Relaxed point defects in Li2BaGeTe4 (I-42m)

Each is one defect in a periodic cell, named by the atoms that it adds and removes. Nearby atoms may have rearranged, and its site needn't be the most stable one. Unless it was free, the lattice is the bulk crystal's, which may come from another functional.

Te in place of one Ba atom (Ba5Ge6Li12Te25, charge -2), loosely relaxed in r2SCAN+rVV10:
48
Lattice="-7.5788 0 8.8235 -7.5788 0 -8.8235 -3.7894 -11.3682 -4.4118" pbc="T T T"
Te -9.896 -9.91 -10.233
Ba -7.681 -7.518 -8.865
Te -12.874 -9.896 -7.259
Te -9.876 -5.252 -7.328
Li -7.533 -3.712 -6.799
Li -7.374 -11.002 -6.655
Li -11.381 -7.541 -6.701
Te -13.643 -6.076 -5.969
Te -9.1 -8.941 -5.908
Te -6.142 -6.024 -5.942
Te -8.945 -1.774 -5.45
Ge -15.135 -7.631 -4.53
Ba -11.295 -11.353 -4.409
Te -5.895 -11.333 -4.416
Ge -7.634 -7.468 -4.389
Ba -11.449 -3.829 -4.338
Ge -7.501 -0.038 -4.252
Te -13.636 -9.049 -2.973
Te -5.95 -8.839 -2.939
Te -9.156 -6.065 -2.844
Te -5.838 -1.396 -2.782
Li -3.554 -7.601 -2.397
Li -15.183 -11.307 -2.275
Li -7.508 -3.775 -2.342
Li -15.043 -3.798 -2.175
Li -11.422 -0.068 -2.122
Li -11.375 -7.733 -1.844
Te -9.579 -10.047 -1.63
Te -5.23 -5.489 -1.559
Te -2.235 -2.491 -1.564
Te -12.848 -5.283 -1.388
Te -9.831 -2.331 -1.418
Ge -3.821 -3.889 -0.076
Ba -7.606 -7.651 0.054
Ge -11.361 -3.758 0.104
Te -12.727 -9.586 0.965
Te -5.343 -2.438 1.408
Te -12.885 -2.177 1.434
Te -9.892 -5.379 1.513
Li -7.637 -3.84 2.191
Li -3.57 -0.404 2.202
Li -11.385 -7.647 2.365
Te -9.074 -1.483 2.848
Te -9.15 -9.184 3.013
Ba -11.404 -3.773 4.339
Ge -7.47 -0.003 4.256
Te -8.985 -6.011 5.756
Te -6.133 -1.494 5.866

Te in place of one Ba atom (Ba5Ge6Li12Te25, charge -4), relaxed in r2SCAN+rVV10:
48
Lattice="-7.5788 0 8.8235 -7.5788 0 -8.8235 -3.7894 -11.3682 -4.4118" pbc="T T T"
Te -11.279 -11.347 -12.863
Te -9.756 -9.869 -10.023
Ba -7.633 -7.483 -8.753
Te -10.038 -5.301 -7.517
Te -12.911 -9.895 -7.301
Li -7.76 -3.727 -6.925
Li -11.316 -7.654 -6.704
Li -7.276 -11.125 -6.401
Te -13.587 -6.112 -5.974
Te -6.244 -5.938 -5.902
Te -9.056 -9.017 -5.836
Te -9.059 -1.708 -5.485
Ge -15.162 -7.497 -4.482
Ba -3.913 -3.837 -4.464
Ba -11.451 -3.834 -4.443
Ge -7.571 -7.528 -4.173
Ge -7.52 -0.071 -4.248
Te -5.712 -9.372 -3.345
Te -13.755 -9.076 -2.965
Te -9.371 -6.017 -2.812
Te -5.912 -1.507 -2.769
Li -3.711 -7.717 -2.296
Li -7.65 -3.839 -2.317
Li -11.476 0.001 -2.054
Li -11.494 -7.636 -2.015
Li -15.132 -3.48 -1.965
Te -9.748 -9.973 -1.706
Te -5.436 -5.563 -1.726
Te -12.97 -5.216 -1.435
Te -9.911 -2.289 -1.435
Te -1.843 -1.748 -0.803
Ge -3.803 -3.758 -0.427
Ba -7.583 -7.686 -0.15
Ge -11.309 -11.348 -0.146
Ba -7.583 -0.006 -0.03
Ge -11.361 -3.825 0.112
Te -12.761 -9.676 1.165
Te -5.372 -2.426 1.299
Te -13.026 -2.216 1.328
Te -9.825 -5.467 1.487
Li -3.48 -0.347 1.724
Li -11.475 -0.022 2.13
Li -7.604 -3.832 2.156
Li -11.51 -7.561 2.437
Te -9.113 -8.961 2.892
Te -9.152 -1.504 2.901
Te -6.006 -1.47 5.697
Te -9.048 -5.941 5.867

Te in place of one Ba atom (Ba5Ge6Li12Te25, charge +1, atomic moments summing to 0.6 μB), relaxed in r2SCAN+rVV10:
48
Lattice="-7.5788 0 8.8235 -7.5788 0 -8.8235 -3.7894 -11.3682 -4.4118" pbc="T T T"
Te -10.008 -9.958 -10.667
Ge -11.354 -11.347 -8.903
Ba -7.561 -7.589 -8.797
Te -7.602 -0.078 -8.417
Te -12.907 -9.891 -7.454
Te -9.908 -5.338 -7.277
Li -7.528 -3.878 -6.771
Li -7.507 -11.317 -6.559
Li -11.421 -7.62 -6.603
Te -8.964 -1.423 -6.168
Te -9.11 -9.062 -5.919
Te -13.763 -6.215 -5.891
Te -6.036 -6.053 -5.9
Ge -7.602 -7.529 -4.465
Ba -11.371 -11.364 -4.412
Ba -11.49 -3.826 -4.39
Ge -15.235 -7.64 -4.296
Te -6.075 -9.03 -3.03
Te -9.071 -6.023 -2.963
Te -6.03 -1.458 -3.045
Te -13.642 -9.091 -2.871
Te -16.643 -6.019 -2.832
Li -3.857 -7.444 -2.371
Li -7.623 -11.298 -2.323
Li -7.557 -3.735 -2.277
Li -11.341 -7.584 -2.201
Li -15.111 -3.73 -2.137
Li -11.423 -0.017 -2.131
Te -9.854 -9.859 -1.476
Te -12.87 -5.322 -1.479
Te -5.243 -5.133 -1.489
Te -9.846 -2.297 -1.531
Te -2.105 -2.129 -1.23
Ba -7.562 -7.57 -0.086
Ge -11.308 -3.849 -0.051
Ge -11.368 -11.359 0.005
Ge -3.73 -3.721 0.093
Te -12.879 -9.856 1.433
Te -12.818 -2.343 1.404
Te -9.824 -5.343 1.462
Te -5.308 -2.273 1.53
Li -11.3 -0.067 2.096
Li -11.376 -7.646 2.215
Li -7.572 -3.819 2.19
Te -9.043 -1.517 2.92
Te -9.265 -9.259 3.23
Ba -11.298 -3.77 4.404
Te -6.092 -1.468 5.909

Te in place of one Ba atom (Ba5Ge6Li12Te25, charge -1, atomic moments summing to 0.6 μB), loosely relaxed in r2SCAN+rVV10:
48
Lattice="-7.5788 0 8.8235 -7.5788 0 -8.8235 -3.7894 -11.3682 -4.4118" pbc="T T T"
Te -9.847 -9.883 -10.238
Ge -11.341 -11.349 -8.757
Te -9.84 -5.276 -7.358
Te -12.871 -9.878 -7.273
Li -7.577 -3.686 -6.761
Li -11.331 -7.583 -6.687
Li -7.538 -11.332 -6.547
Te -9.051 -9.044 -5.861
Te -13.595 -6.102 -5.935
Te -6.126 -6.034 -5.943
Te -9.088 -1.532 -5.72
Ge -15.137 -7.611 -4.492
Te -5.656 -11.304 -4.366
Ge -7.577 -7.515 -4.403
Ba -11.379 -3.805 -4.371
Te -13.645 -9.078 -2.962
Te -16.521 -5.971 -3.027
Te -5.877 -8.809 -2.879
Te -9.091 -6.069 -2.899
Te -6.025 -1.508 -2.889
Li -15.196 -11.348 -2.296
Li -3.488 -7.541 -2.338
Li -11.352 -7.62 -2.19
Li -14.979 -3.783 -2.168
Li -7.51 -3.839 -2.202
Li -11.416 -0.04 -2.076
Te -2.203 -2.464 -1.57
Te -9.797 -9.903 -1.548
Te -5.204 -5.45 -1.533
Te -9.826 -2.347 -1.451
Te -12.801 -5.313 -1.43
Ge -3.784 -3.856 -0.06
Ba -15.171 -7.565 -0.021
Ba -7.558 -0.01 -0.004
Ba -7.618 -7.638 0.084
Ge -11.351 -3.78 0.074
Te -12.876 -9.854 1.282
Te -5.314 -2.376 1.391
Te -12.897 -2.216 1.399
Te -9.877 -5.362 1.518
Li -3.789 -0.12 2.113
Li -7.594 -3.845 2.235
Li -11.409 -7.658 2.299
Te -9.077 -1.508 2.862
Te -9.155 -9.15 3.039
Ba -11.399 -3.779 4.338
Ge -7.532 -0.044 4.339
Te -6.055 -1.509 5.829

Te in place of one Ba atom (Ba5Ge6Li12Te25, charge -3, atomic moments summing to 0.6 μB), relaxed in r2SCAN+rVV10:
48
Lattice="-7.5788 0 8.8235 -7.5788 0 -8.8235 -3.7894 -11.3682 -4.4118" pbc="T T T"
Te -11.377 -11.301 -12.96
Te -9.746 -9.884 -10.033
Ba -7.624 -7.487 -8.762
Te -10 -5.298 -7.494
Te -12.905 -9.88 -7.306
Li -7.694 -3.765 -6.873
Li -11.332 -7.622 -6.68
Li -15.251 -11.331 -6.529
Li -7.302 -11.162 -6.496
Te -13.655 -6.087 -5.989
Te -9.05 -9.044 -5.864
Te -6.181 -5.985 -5.887
Te -9.007 -1.723 -5.517
Ge -15.175 -7.502 -4.474
Ba -11.446 -3.839 -4.474
Ba -3.898 -3.826 -4.377
Ge -7.56 -7.575 -4.255
Ge -7.515 -0.06 -4.247
Te -5.776 -9.387 -3.238
Te -13.735 -9.053 -2.966
Te -9.306 -6.071 -2.872
Te -5.941 -1.504 -2.745
Li -3.699 -7.715 -2.273
Li -7.624 -3.86 -2.339
Li -15.21 -11.362 -2.216
Li -11.463 -7.646 -2.035
Li -15.162 -3.5 -2.038
Te -9.748 -9.966 -1.679
Te -5.433 -5.586 -1.672
Te -12.955 -5.206 -1.454
Te -9.91 -2.292 -1.493
Te -1.917 -1.786 -0.84
Ge -3.819 -3.792 -0.383
Ge -11.304 -11.341 -0.121
Ba -7.641 -7.649 -0.078
Ge -11.387 -3.764 0.037
Ba -7.597 -0.012 0.002
Te -12.764 -9.67 1.18
Te -5.386 -2.44 1.317
Te -12.949 -2.227 1.429
Te -9.891 -5.337 1.48
Li -3.469 -0.418 1.724
Li -7.633 -3.789 2.186
Li -11.469 -7.534 2.34
Te -9.136 -8.962 2.911
Te -9.148 -1.493 2.936
Te -6 -1.47 5.718
Te -9.055 -5.955 5.882

Te in place of one Ge atom (Ba6Ge5Li12Te25, charge +2), relaxed in r2SCAN+rVV10:
48
Lattice="-7.5788 0 8.8235 -7.5788 0 -8.8235 -3.7894 -11.3682 -4.4118" pbc="T T T"
Te -9.717 -9.826 -10.387
Te -9.916 -5.443 -7.378
Te -12.838 -9.806 -7.311
Li -15.243 -11.324 -6.942
Li -7.763 -3.778 -6.645
Li -11.268 -7.672 -6.413
Te -6.08 -5.991 -5.955
Te -9.714 -1.339 -6.009
Te -13.6 -6.162 -5.932
Te -8.951 -9.175 -5.824
Ge -15.173 -7.62 -4.478
Ge -7.472 -7.521 -4.443
Te -7.495 -0.143 -4.426
Ba -11.386 -3.912 -4.282
Te -13.673 -9.107 -2.993
Te -9.117 -6.181 -2.958
Te -16.594 -6.08 -2.965
Te -5.871 -8.848 -2.919
Te -6.141 -2.198 -2.694
Li -7.681 -10.824 -2.585
Li -11.441 -7.583 -2.203
Li -15.069 -3.853 -2.242
Li -3.726 -0.184 -2.186
Li -3.66 -7.445 -2.114
Li -8.125 -3.91 -1.768
Te -9.942 -9.79 -1.457
Te -5.4 -4.861 -1.468
Te -2.11 -2.367 -1.495
Te -12.881 -5.299 -1.4
Te -10.081 -2.109 -1.387
Ba -15.083 -7.595 0.04
Ba -7.579 -7.558 -0.037
Ba -7.532 -0.029 0.032
Ge -11.471 -3.723 0.066
Ge -3.624 -3.725 0.051
Te -12.9 -9.941 1.443
Te -9.818 -5.238 1.378
Te -12.996 -2.284 1.602
Te -4.889 -2.127 1.648
Li -11.295 -0.099 2.01
Li -11.399 -7.56 2.086
Li -7.541 -3.869 2.332
Te -9.097 -9.068 2.835
Te -8.991 -1.544 2.826
Ba -11.226 -3.834 4.332
Ba -11.357 -11.335 4.391
Ge -7.586 -0.036 4.38
Te -6.097 -1.542 5.837

Te in place of one Ge atom (Ba6Ge5Li12Te25, charge +1, atomic moments summing to 0.6 μB), loosely relaxed in r2SCAN+rVV10:
48
Lattice="-7.5788 0 8.8235 -7.5788 0 -8.8235 -3.7894 -11.3682 -4.4118" pbc="T T T"
Te -9.702 -9.743 -10.503
Ba -7.543 -7.557 -8.767
Te -9.886 -5.341 -7.344
Te -12.959 -9.755 -7.236
Li -7.624 -3.803 -6.663
Li -11.312 -7.584 -6.508
Te -9.319 -1.524 -6.029
Te -9.046 -9.12 -5.889
Te -13.639 -6.123 -5.901
Te -6.067 -6.063 -5.89
Ge -15.171 -7.587 -4.425
Ge -7.557 -7.578 -4.432
Ba -11.414 -3.833 -4.357
Te -7.541 -0.012 -4.445
Te -9.104 -6.11 -2.97
Te -13.668 -9.088 -2.949
Te -6.034 -9.042 -2.942
Te -16.638 -6.058 -2.948
Te -6.006 -1.716 -2.756
Li -7.66 -11.202 -2.322
Li -11.399 -7.565 -2.215
Li -3.796 -7.487 -2.248
Li -15.124 -3.8 -2.215
Li -11.419 -0.022 -2.222
Li -3.734 -0.047 -2.179
Li -7.7 -3.859 -2.14
Te -9.907 -9.828 -1.465
Te -5.327 -5.224 -1.455
Te -9.9 -2.274 -1.455
Te -2.237 -2.338 -1.462
Te -12.877 -5.289 -1.439
Ba -7.609 -7.536 -0.029
Ge -11.385 -3.782 0.032
Ge -3.77 -3.789 0.023
Ba -7.562 -0.014 0.083
Te -12.882 -9.874 1.463
Te -9.851 -5.282 1.472
Te -12.909 -2.276 1.494
Te -5.225 -2.247 1.506
Li -11.384 -7.572 2.143
Li -11.305 -0.068 2.097
Li -7.544 -3.801 2.215
Te -9.085 -9.064 2.897
Te -9.057 -1.525 2.927
Ba -11.369 -11.355 4.358
Ba -11.313 -3.82 4.396
Ge -7.59 -0.002 4.405
Te -6.088 -1.511 5.865

Li in place of one Te atom (Ba6Ge6Li13Te23, charge +1), relaxed in r2SCAN+rVV10:
48
Lattice="-7.5788 0 8.8235 -7.5788 0 -8.8235 -3.7894 -11.3682 -4.4118" pbc="T T T"
Ge -11.112 -11.032 -9.234
Ba -7.424 -7.466 -8.559
Te -12.785 -9.873 -7.449
Te -9.923 -5.369 -7.261
Li -15.153 -11.308 -6.812
Li -11.447 -7.622 -6.57
Li -7.643 -3.844 -6.386
Te -9.032 -9.03 -5.826
Te -9.05 -1.492 -5.791
Te -13.722 -6.109 -5.654
Te -5.883 -6.163 -5.628
Ba -11.245 -11.334 -4.442
Ba -3.803 -3.614 -4.358
Ge -7.556 -7.609 -4.255
Ba -11.332 -3.756 -4.347
Ge -15.211 -7.641 -4.229
Li -4.405 -7.048 -3.132
Te -6.08 -1.306 -3.094
Te -6.085 -9.179 -2.788
Te -9.033 -6.032 -2.829
Te -13.913 -9.283 -2.674
Te -16.869 -6.382 -2.653
Li -16.936 -9.3 -2.458
Li -7.607 -3.535 -2.274
Li -15.186 -3.865 -2.22
Li -3.799 -0.045 -2.173
Li -11.359 -7.598 -2.139
Te -12.873 -5.283 -1.45
Te -2.285 -2.398 -1.477
Te -9.84 -9.851 -1.424
Te -5.449 -5.141 -1.414
Te -9.955 -2.154 -1.307
Ba -0.203 -0.192 0.045
Ba -7.53 -7.579 0.141
Ge -11.422 -3.79 0.094
Ge -3.788 -3.827 0.059
Li -10.916 -0.548 1.148
Te -12.876 -9.931 1.502
Te -5.282 -2.323 1.521
Te -9.906 -5.309 1.555
Te -12.992 -2.321 1.552
Li -7.545 -3.836 2.137
Li -11.303 -7.714 2.176
Li -3.794 -0.099 2.364
Te -8.984 -1.566 2.898
Te -9.148 -9.222 3.209
Ge -7.575 -0.015 4.402
Te -6.101 -1.51 5.905

Li in place of one Te atom (Ba6Ge6Li13Te23, charge +3), loosely relaxed in r2SCAN+rVV10:
48
Lattice="-7.5788 0 8.8235 -7.5788 0 -8.8235 -3.7894 -11.3682 -4.4118" pbc="T T T"
Ba -7.446 -7.442 -8.634
Te -9.817 -5.245 -7.323
Te -12.861 -9.761 -7.209
Li -15.282 -11.315 -6.676
Li -7.53 -11.254 -6.531
Li -11.212 -7.493 -6.512
Li -7.517 -3.897 -6.363
Te -9.077 -1.507 -5.867
Te -9.023 -9.034 -5.822
Te -13.597 -6.133 -5.847
Te -5.875 -6.18 -5.683
Ge -15.12 -7.555 -4.374
Ba -11.368 -3.793 -4.358
Ba -11.213 -11.293 -4.251
Ge -7.516 -7.619 -4.275
Ge -8.007 -0.349 -3.933
Li -4.297 -7.094 -3.292
Li -16.717 -9.1 -2.881
Te -9.044 -6.056 -2.889
Te -6.044 -1.448 -2.86
Te -13.887 -9.214 -2.759
Te -6.023 -9.203 -2.828
Te -16.777 -6.281 -2.79
Li -15.224 -3.817 -2.235
Li -11.384 -7.58 -2.149
Li -7.631 -3.73 -1.997
Te -2.382 -2.301 -1.567
Te -12.89 -5.255 -1.488
Te -5.329 -5.232 -1.468
Te -9.842 -9.812 -1.403
Te -9.944 -2.133 -1.306
Ba -0.155 -0.158 -0.149
Ba -7.561 -7.529 0.012
Ge -3.779 -3.802 0.002
Ge -11.451 -3.771 0.052
Li -10.885 -0.53 1.219
Te -12.859 -9.876 1.436
Te -9.894 -5.268 1.478
Te -13.004 -2.27 1.512
Te -5.265 -2.338 1.505
Li -11.311 -7.638 2.021
Li -7.53 -3.831 2.139
Li -3.871 -0.026 2.285
Te -8.97 -1.572 2.912
Te -9.168 -9.097 3.1
Ba -11.329 -3.672 4.366
Ge -7.564 -0.007 4.39
Te -6.092 -1.535 5.854

Li in place of one Ba atom (Ba5Ge6Li13Te24, charge -1), loosely relaxed in r2SCAN+rVV10:
48
Lattice="-7.5788 0 8.8235 -7.5788 0 -8.8235 -3.7894 -11.3682 -4.4118" pbc="T T T"
Te -9.858 -9.857 -10.229
Ge -11.373 -11.365 -8.806
Ba -7.573 -7.587 -8.791
Te -9.855 -5.269 -7.351
Te -12.885 -9.873 -7.312
Li -11.365 -7.579 -6.671
Li -7.581 -3.731 -6.651
Li -7.578 -11.357 -6.62
Te -9.076 -9.05 -5.873
Te -13.646 -6.08 -5.906
Te -6.098 -6.076 -5.868
Te -9.079 -1.494 -5.85
Ge -15.174 -7.594 -4.451
Ba -11.366 -11.364 -4.414
Ge -7.556 -7.603 -4.358
Ba -11.368 -3.761 -4.374
Ba -3.801 -3.761 -4.426
Te -6.008 -9.156 -3.004
Te -13.66 -9.071 -2.949
Te -9.075 -6.076 -2.913
Te -6.075 -1.503 -2.908
Li -15.235 -11.341 -2.298
Li -3.762 -7.641 -2.291
Li -11.368 -7.577 -2.211
Li -15.165 -3.794 -2.182
Li -7.566 -3.794 -2.213
Li -11.391 -0.006 -2.156
Te -9.843 -9.891 -1.513
Te -12.871 -5.282 -1.455
Te -5.263 -5.306 -1.487
Te -2.255 -2.259 -1.479
Te -9.867 -2.314 -1.445
Ba -7.566 -7.615 0.005
Ge -3.767 -3.776 -0.026
Ge -11.395 -3.776 0.052
Te -12.941 -2.224 1.405
Te -12.839 -9.89 1.478
Te -9.883 -5.328 1.484
Te -5.285 -2.296 1.459
Li -3.728 -0.022 2.133
Li -7.594 -3.797 2.181
Li -11.377 -7.606 2.292
Te -9.113 -1.477 2.886
Te -9.125 -9.121 2.97
Ge -7.584 -0.003 4.362
Te -9.074 -6.069 5.854
Te -6.121 -1.488 5.891
Li -7.757 -0.187 7.974

Li in place of one Ge atom (Ba6Ge5Li13Te24, charge -3), relaxed in r2SCAN+rVV10:
48
Lattice="-7.5788 0 8.8235 -7.5788 0 -8.8235 -3.7894 -11.3682 -4.4118" pbc="T T T"
Te -9.769 -9.827 -10.357
Ba -7.586 0.001 -8.629
Te -9.908 -5.424 -7.37
Te -12.97 -9.83 -7.287
Li -11.512 -7.646 -6.679
Li -15.154 -11.25 -6.62
Li -7.704 -3.747 -6.647
Te -9.163 -1.557 -5.958
Te -9.051 -9.067 -5.938
Te -13.706 -5.979 -5.873
Te -6.096 -6.05 -5.89
Ba -11.309 -3.732 -4.488
Ge -15.16 -7.553 -4.419
Ge -7.585 -7.579 -4.418
Li -7.562 -0.015 -4.405
Ba -3.857 -3.724 -4.317
Te -13.543 -9.015 -3.005
Te -6.111 -9.071 -2.899
Te -9.057 -6.043 -2.933
Te -6.003 -1.573 -2.846
Li -15.165 -11.247 -2.229
Li -3.646 -7.645 -2.183
Li -11.313 -7.536 -2.245
Li -15.089 -3.784 -2.25
Li -7.458 -3.767 -2.19
Li -3.807 -0.112 -2.22
Te -9.856 -9.885 -1.505
Te -5.246 -5.424 -1.451
Te -12.855 -5.286 -1.485
Te -9.892 -2.303 -1.527
Te -2.18 -2.36 -1.406
Ba -7.58 -0.002 -0.185
Ba -15.189 -7.639 -0.08
Ge -11.372 -11.358 -0.007
Ge -11.375 -3.768 -0.005
Ge -3.792 -3.841 0.003
Ba -7.548 -7.648 0.093
Te -5.394 -2.355 1.417
Te -12.878 -9.863 1.481
Te -9.89 -5.294 1.472
Te -12.846 -2.286 1.515
Li -11.427 -7.539 2.226
Li -7.662 -3.78 2.213
Li -3.773 -0.122 2.191
Te -9.116 -1.467 2.929
Te -9.204 -9.018 3.005
Te -9.036 -5.974 5.856
Te -6.057 -1.473 5.885

Li in place of one Ge atom (Ba6Ge5Li13Te24, charge -2, atomic moments summing to 0.6 μB), relaxed in r2SCAN+rVV10:
48
Lattice="-7.5788 0 8.8235 -7.5788 0 -8.8235 -3.7894 -11.3682 -4.4118" pbc="T T T"
Ba -11.379 -11.323 -13.031
Te -9.75 -9.747 -10.405
Te -13.02 -10.005 -7.547
Te -9.854 -5.304 -7.309
Li -11.425 -7.729 -6.916
Li -15.204 -11.333 -6.624
Li -7.669 -3.642 -6.442
Te -9.067 -9.099 -5.964
Te -13.64 -6.127 -5.963
Te -6.117 -6.04 -5.9
Te -9.228 -1.371 -5.702
Ba -11.401 -3.766 -4.453
Ge -15.154 -7.574 -4.446
Ge -7.62 -7.574 -4.448
Li -7.227 -0.016 -4.396
Ba -3.836 -3.747 -4.296
Te -13.543 -9.045 -3.05
Te -9.09 -6.038 -2.964
Te -6.131 -9.041 -2.925
Te -5.973 -1.644 -2.78
Li -3.646 -7.597 -2.267
Li -11.347 -7.526 -2.273
Li -15.147 -11.247 -2.219
Li -15.106 -3.769 -2.174
Li -7.462 -3.829 -2.162
Li -3.776 -0.123 -2.226
Te -9.917 -9.882 -1.53
Te -12.875 -5.28 -1.467
Te -9.907 -2.326 -1.505
Te -5.215 -5.442 -1.408
Te -2.179 -2.333 -1.354
Ba -7.58 -0.05 -0.175
Ba -15.18 -7.604 -0.081
Ge -11.4 -11.358 -0.004
Ba -7.624 -7.635 0.034
Ge -11.399 -3.767 0.025
Ge -3.797 -3.816 0.034
Te -12.898 -9.862 1.484
Te -9.905 -5.289 1.496
Te -12.866 -2.255 1.534
Te -5.383 -2.329 1.451
Li -11.44 -7.546 2.213
Li -7.632 -3.822 2.245
Li -3.836 -0.033 2.202
Te -9.111 -1.481 2.922
Te -9.185 -9.034 2.97
Te -8.997 -5.953 5.82
Te -6.103 -1.474 5.903

Ba in place of one Te atom (Ba7Ge6Li12Te23, charge +2), relaxed in r2SCAN+rVV10:
48
Lattice="-7.5788 0 8.8235 -7.5788 0 -8.8235 -3.7894 -11.3682 -4.4118" pbc="T T T"
Ba -9.602 -9.709 -11.034
Ge -11.29 -11.082 -8.741
Te -9.857 -5.347 -7.268
Te -12.934 -9.845 -7.098
Li -15.252 -11.339 -6.782
Li -11.418 -7.575 -6.498
Li -7.616 -3.747 -6.351
Te -8.946 -9.019 -5.896
Te -9.011 -1.382 -5.787
Te -5.842 -6.097 -5.669
Te -13.715 -6.026 -5.69
Ba -11.139 -11.314 -4.393
Ba -11.259 -3.728 -4.405
Ba -3.826 -3.551 -4.442
Ge -15.204 -7.614 -4.334
Ge -7.479 -7.598 -4.306
Li -4.398 -6.925 -3.288
Te -5.964 -9.192 -2.85
Te -8.983 -6.074 -2.857
Te -6.109 -1.439 -2.886
Te -13.824 -9.21 -2.771
Te -16.824 -6.293 -2.746
Li -15.183 -3.875 -2.428
Li -11.329 -7.558 -2.191
Li -3.806 -0.069 -2.203
Li -7.586 -3.657 -2.094
Te -2.329 -2.478 -1.577
Te -12.824 -5.183 -1.536
Te -9.802 -9.802 -1.448
Te -5.398 -5.223 -1.394
Te -9.895 -2.113 -1.35
Ba -0.326 -0.306 -0.26
Ge -11.336 -11.353 -0.076
Ge -11.397 -3.704 0.034
Ba -7.51 -7.58 0.11
Ge -3.773 -3.861 0.054
Ba -14.884 -7.28 0.222
Li -10.704 -0.6 0.965
Te -12.914 -9.916 1.386
Te -9.928 -5.245 1.513
Te -5.234 -2.345 1.526
Te -12.99 -2.167 1.475
Li -11.335 -7.669 2.092
Li -7.549 -3.811 2.113
Li -3.779 -0.067 2.332
Te -8.962 -1.552 2.863
Te -9.211 -9.172 3.097
Te -6.097 -1.534 5.799

Ba in place of one Te atom (Ba7Ge6Li12Te23, charge -2), relaxed in r2SCAN+rVV10:
48
Lattice="-7.5788 0 8.8235 -7.5788 0 -8.8235 -3.7894 -11.3682 -4.4118" pbc="T T T"
Ba -9.669 -9.468 -10.568
Te -9.876 -5.311 -7.287
Te -13.038 -9.937 -7.165
Li -11.439 -7.684 -6.714
Te -9.122 -9.165 -6.535
Li -7.523 -3.617 -6.175
Te -13.596 -6.154 -5.738
Te -5.843 -6.027 -5.744
Te -9.306 -1.599 -5.657
Ba -11.216 -11.299 -4.528
Ge -7.484 -7.865 -4.456
Ge -7.64 -0.007 -4.382
Ge -15.188 -7.618 -4.297
Ba -11.334 -3.863 -4.26
Li -4.42 -6.893 -3.381
Te -9.026 -6.14 -2.965
Te -16.821 -6.164 -2.832
Te -6.266 -1.719 -2.845
Te -13.806 -9.189 -2.717
Te -5.544 -9.218 -2.602
Li -15.177 -3.867 -2.367
Li -3.934 -0.155 -2.424
Li -11.446 -0.059 -2.175
Li -7.498 -11.315 -2.054
Li -11.352 -7.453 -2.149
Li -7.837 -3.802 -1.884
Te -2.339 -2.429 -1.648
Te -9.831 -9.776 -1.529
Te -12.873 -5.187 -1.539
Te -5.397 -5.219 -1.427
Te -10.042 -2.189 -1.1
Ge -11.294 -11.349 -0.056
Ba -0.335 -0.308 -0.062
Ba -7.45 -7.653 0.017
Ge -3.78 -3.824 0.011
Ba -14.821 -7.195 0.216
Ge -11.593 -3.808 0.465
Li -10.795 -0.519 1.069
Te -12.874 -9.914 1.418
Te -9.61 -5.445 1.482
Te -5.242 -2.279 1.467
Te -13.12 -1.455 1.987
Li -7.425 -3.905 2.089
Li -11.217 -7.604 2.157
Te -8.856 -1.557 2.827
Te -9.197 -9.229 3.232
Ba -11.386 -3.521 4.205
Te -6.081 -1.52 5.867

Ba in place of one Te atom (Ba7Ge6Li12Te23, charge +3, atomic moments summing to 0.6 μB), loosely relaxed in r2SCAN+rVV10:
48
Lattice="-7.5788 0 8.8235 -7.5788 0 -8.8235 -3.7894 -11.3682 -4.4118" pbc="T T T"
Ba -9.71 -9.781 -10.916
Ge -11.481 -11.358 -8.589
Te -9.847 -5.313 -7.289
Te -12.896 -9.789 -7.145
Li -15.278 -11.334 -6.795
Li -11.337 -7.528 -6.429
Li -7.567 -3.796 -6.383
Te -8.942 -9.015 -5.903
Te -9.022 -1.399 -5.884
Te -13.709 -6.099 -5.675
Te -5.828 -6.107 -5.677
Ba -11.269 -3.758 -4.394
Ba -11.131 -11.287 -4.323
Ge -15.217 -7.635 -4.271
Ge -7.468 -7.594 -4.315
Li -4.398 -6.923 -3.294
Te -5.938 -9.197 -2.882
Te -9.005 -6.071 -2.896
Te -6.065 -1.471 -2.87
Te -13.864 -9.251 -2.721
Te -16.853 -6.317 -2.706
Li -15.193 -3.871 -2.415
Li -11.355 -7.549 -2.172
Li -3.758 -0.015 -2.183
Li -7.593 -11.361 -2.103
Li -7.672 -3.682 -2.072
Te -2.348 -2.453 -1.613
Te -12.816 -5.157 -1.536
Te -9.806 -9.766 -1.434
Te -5.415 -5.165 -1.424
Te -9.916 -2.095 -1.363
Ge -11.337 -11.35 -0.099
Ge -3.771 -3.832 0.035
Ge -11.392 -3.693 0.042
Ba -7.528 -7.523 0.093
Ba -14.857 -7.259 0.229
Li -10.729 -0.584 0.959
Te -12.901 -9.9 1.36
Te -9.883 -5.243 1.473
Te -5.197 -2.31 1.529
Te -13.001 -2.158 1.468
Li -11.307 -7.668 2.067
Li -7.497 -3.814 2.135
Te -8.949 -1.553 2.835
Te -9.188 -9.173 3.123
Ba -11.349 -3.583 4.328
Te -6.092 -1.543 5.757
Ba -7.844 -0.271 8.498
